Relaxed structures: Fm-3m Al(110) on I4/mmm Pt2Si(112)

2 cells of Al(110) on 1 of Pt2Si(112), with [001] along [11-1]; the film is strained by +2.5% and −1.0% in the plane and −0.5% along its normal. The learned potential PET-MAD placed the film on the substrate, for up to three pairs of terminations. DFT then relaxed up to 6 Å on each side of the interface, with the rest of the substrate held and the rest of the film rigid, and the same atoms of each slab alone.

The interface (Al18Pt12Si6), relaxed in r2SCAN+rVV10:
36
Lattice="4.0764 0 0 0 5.569 0 0 0 36" pbc="T T F"
Si 2.414 2.789 6.548
Pt 0.376 1.43 6.662
Pt 0.377 4.143 6.665
Si 0.363 0.004 8.553
Pt 2.404 1.387 8.619
Pt 2.404 4.186 8.622
Pt 0.334 1.393 10.613
Si 2.37 2.785 10.606
Pt 0.334 4.177 10.612
Si 0.327 0 12.603
Pt 2.356 1.387 12.622
Pt 2.353 4.16 12.621
Pt 0.26 1.401 14.601
Pt 0.28 4.15 14.582
Si 2.328 2.764 14.757
Si 3.22 5.519 16.128
Pt 1.789 1.878 17.061
Pt 1.203 4.708 17.287
Al 3.413 3.388 18.193
Al 3.596 0.695 18.497
Al 1.477 2.029 19.762
Al 1.488 4.777 19.809
Al 3.514 3.368 21.088
Al 3.515 0.591 21.17
Al 1.466 1.976 22.584
Al 1.481 4.752 22.582
Al 3.509 0.577 23.976
Al 3.509 3.361 23.976
Al 1.469 1.966 25.41
Al 1.469 4.751 25.41
Al 3.508 0.573 26.765
Al 3.508 3.358 26.765
Al 1.47 1.958 28.235
Al 1.47 4.742 28.235
Al 3.509 0.563 29.527
Al 3.509 3.348 29.527

The strained slab of Fm-3m Al(110) alone (Al18), relaxed in r2SCAN+rVV10:
18
Lattice="4.0764 0 0 0 5.569 0 0 0 25.6" pbc="T T F"
Al 3.521 0.575 7.196
Al 3.521 3.359 7.196
Al 1.483 1.968 8.496
Al 1.483 4.753 8.496
Al 3.521 0.577 9.964
Al 3.521 3.361 9.964
Al 1.483 1.971 11.352
Al 1.483 4.756 11.352
Al 3.522 0.582 12.793
Al 3.522 3.367 12.793
Al 1.482 1.972 14.227
Al 1.482 4.757 14.227
Al 3.521 0.579 15.582
Al 3.521 3.363 15.582
Al 1.483 1.963 17.052
Al 1.483 4.748 17.052
Al 3.521 0.569 18.344
Al 3.521 3.353 18.344
